Relaxed structures: P21/m HfS3(001) on Fm-3m MgS(100)

3 cells of HfS3(001) on 4 of MgS(100), with [010] along [011]; the film is strained by +2.0% and −4.2% in the plane and +0.2% along its normal. The learned potential PET-MAD placed the film on the substrate, for up to three pairs of terminations. DFT then relaxed up to 6 Å on each side of the interface, with the rest of the substrate held and the rest of the film rigid, and the same atoms of each slab alone.

The interface (18 Hf, 28 Mg and 82 S atoms), relaxed in r2SCAN+rVV10:
128
Lattice="3.6629 0 0 0 14.6518 0 0 0 56" pbc="T T F"
S 1.83 1.828 6.859
S 1.83 5.491 6.859
S 1.83 9.153 6.859
S 1.83 12.816 6.859
Mg 3.66 -0.001 7.042
Mg 3.66 3.662 7.042
Mg 3.66 7.325 7.042
Mg 3.66 10.988 7.042
Mg 1.831 1.831 9.47
S 3.662 3.66 9.55
Mg 1.831 5.494 9.47
S 3.662 7.323 9.55
Mg 1.831 9.156 9.47
S 3.662 10.986 9.55
Mg 1.831 12.819 9.47
S 3.662 14.649 9.55
Mg 0 0 12.114
S 1.831 1.831 12.114
Mg 0 3.663 12.114
S 1.831 5.494 12.114
Mg 0 7.326 12.114
S 1.831 9.157 12.114
Mg 0 10.989 12.114
S 1.831 12.82 12.114
S 0 0 14.704
Mg 1.831 1.831 14.704
S 0 3.663 14.704
Mg 1.831 5.494 14.704
S 0 7.326 14.704
Mg 1.831 9.157 14.704
S 0 10.989 14.704
Mg 1.831 12.82 14.704
Mg 0 0 17.294
S 1.831 1.831 17.294
Mg 0 3.663 17.294
S 1.831 5.494 17.294
Mg 0 7.326 17.294
S 1.831 9.157 17.294
Mg 0 10.989 17.294
S 1.831 12.82 17.294
S 0.001 0.005 19.866
Mg 1.833 1.833 19.927
S 0.001 3.659 19.865
Mg 1.833 5.495 19.916
S 0.001 7.331 19.865
Mg 1.833 9.157 19.927
S 0.001 10.985 19.867
Mg 1.833 12.821 19.915
Mg 0.002 0 22.385
Mg 0.002 3.681 22.382
Mg 0.002 7.308 22.381
Mg 0.002 10.99 22.387
S 1.833 1.834 22.547
S 1.833 5.495 22.5
S 1.833 9.155 22.548
S 1.833 12.821 22.495
S 0.001 4.026 25.443
S 0.001 6.934 25.443
S 0.001 11.768 25.467
S 0.001 13.842 25.472
S 0.001 1.961 25.631
S 0.001 8.999 25.634
Hf 1.833 12.804 27.021
Hf 1.833 3.042 27.061
Hf 1.833 7.917 27.062
S 1.833 0.59 28.03
S 1.833 5.479 28.017
S 1.833 10.367 28.03
S 0.001 3.042 28.91
S 0.001 7.917 28.911
S 0.001 12.805 28.877
Hf 0.001 0.595 29.88
Hf 0.001 5.479 29.88
Hf 0.001 10.363 29.88
S 1.828 1.638 31.4
S 1.838 4.45 31.419
S 1.828 6.522 31.4
S 1.838 9.334 31.419
S 1.828 11.406 31.4
S 1.838 14.218 31.419
S 3.66 0.317 34.471
S 0.006 3.133 34.469
S 3.66 5.201 34.471
S 0.006 8.017 34.469
S 3.66 10.085 34.471
S 0.006 12.901 34.469
Hf 1.833 4.168 36.001
Hf 1.833 9.052 36.001
Hf 1.833 13.935 36.001
S 1.832 1.725 36.972
S 1.832 6.609 36.972
S 1.832 11.493 36.972
S 0.001 4.168 37.845
S 0.001 9.052 37.845
S 0.001 13.935 37.845
Hf 0.001 1.725 38.816
Hf 0.001 6.609 38.816
Hf 0.001 11.493 38.816
S 1.828 2.767 40.337
S 1.828 7.651 40.337
S 1.828 12.535 40.337
S 1.838 0.696 40.355
S 1.838 5.58 40.355
S 1.838 10.464 40.355
S 3.66 1.447 43.407
S 0.006 4.263 43.405
S 3.66 6.331 43.407
S 0.006 9.146 43.405
S 3.66 11.215 43.407
S 0.006 14.03 43.405
Hf 1.833 0.413 44.937
Hf 1.833 5.297 44.937
Hf 1.833 10.181 44.937
S 1.831 2.854 45.903
S 1.831 7.738 45.903
S 1.831 12.622 45.903
S 3.663 0.414 46.77
S 3.663 5.298 46.77
S 3.663 10.182 46.77
Hf 3.662 2.857 47.739
Hf 3.662 7.74 47.739
Hf 3.662 12.624 47.739
S 1.835 1.827 49.277
S 1.829 3.896 49.256
S 1.835 6.711 49.277
S 1.829 8.78 49.256
S 1.835 11.595 49.277
S 1.829 13.664 49.256

The strained slab of P21/m HfS3(001) alone (18 Hf and 54 S atoms), relaxed in r2SCAN+rVV10:
72
Lattice="3.6629 0 0 0 14.6518 0 0 0 38.4" pbc="T T F"
S 0.003 2.002 7.301
S 0.003 4.077 7.313
S 0.004 6.885 7.301
S 0.003 8.961 7.312
S 0.004 11.769 7.301
S 0.003 13.845 7.313
Hf 1.835 3.034 8.84
Hf 1.835 7.918 8.84
Hf 1.835 12.802 8.84
S 1.835 0.592 9.819
S 1.835 5.476 9.819
S 1.835 10.36 9.819
S 0.003 3.034 10.692
S 0.003 7.918 10.692
S 0.003 12.802 10.692
Hf 0.003 0.593 11.671
Hf 0.003 5.476 11.671
Hf 0.003 10.36 11.671
S 1.831 1.635 13.192
S 1.84 4.447 13.211
S 1.831 6.519 13.192
S 1.84 9.331 13.211
S 1.831 11.403 13.192
S 1.84 14.215 13.211
S 3.662 0.315 16.263
S 0.008 3.13 16.261
S 3.662 5.199 16.263
S 0.008 8.014 16.261
S 3.662 10.083 16.263
S 0.008 12.898 16.261
Hf 1.835 4.165 17.792
Hf 1.835 9.049 17.792
Hf 1.835 13.933 17.792
S 1.835 1.722 18.764
S 1.835 6.606 18.764
S 1.835 11.49 18.764
S 0.003 4.165 19.636
S 0.003 9.049 19.636
S 0.003 13.933 19.636
Hf 0.003 1.722 20.608
Hf 0.003 6.606 20.608
Hf 0.003 11.49 20.608
S 1.84 0.693 22.147
S 1.831 2.765 22.128
S 1.84 5.577 22.147
S 1.831 7.649 22.128
S 1.84 10.461 22.147
S 1.831 12.533 22.128
S 3.662 1.444 25.199
S 0.008 4.26 25.197
S 3.662 6.328 25.199
S 0.008 9.144 25.197
S 3.662 11.212 25.199
S 0.008 14.028 25.197
Hf 1.835 0.41 26.729
Hf 1.835 5.295 26.729
Hf 1.835 10.178 26.729
S 1.833 2.852 27.695
S 1.833 7.736 27.695
S 1.833 12.619 27.695
S 0.002 0.411 28.561
S 0.002 5.295 28.561
S 0.002 10.179 28.561
Hf 0.002 2.854 29.53
Hf 0.002 7.738 29.53
Hf 0.002 12.622 29.53
S 1.831 3.893 31.048
S 1.831 8.777 31.048
S 1.831 13.661 31.048
S 1.837 1.824 31.068
S 1.837 6.708 31.068
S 1.837 11.592 31.068
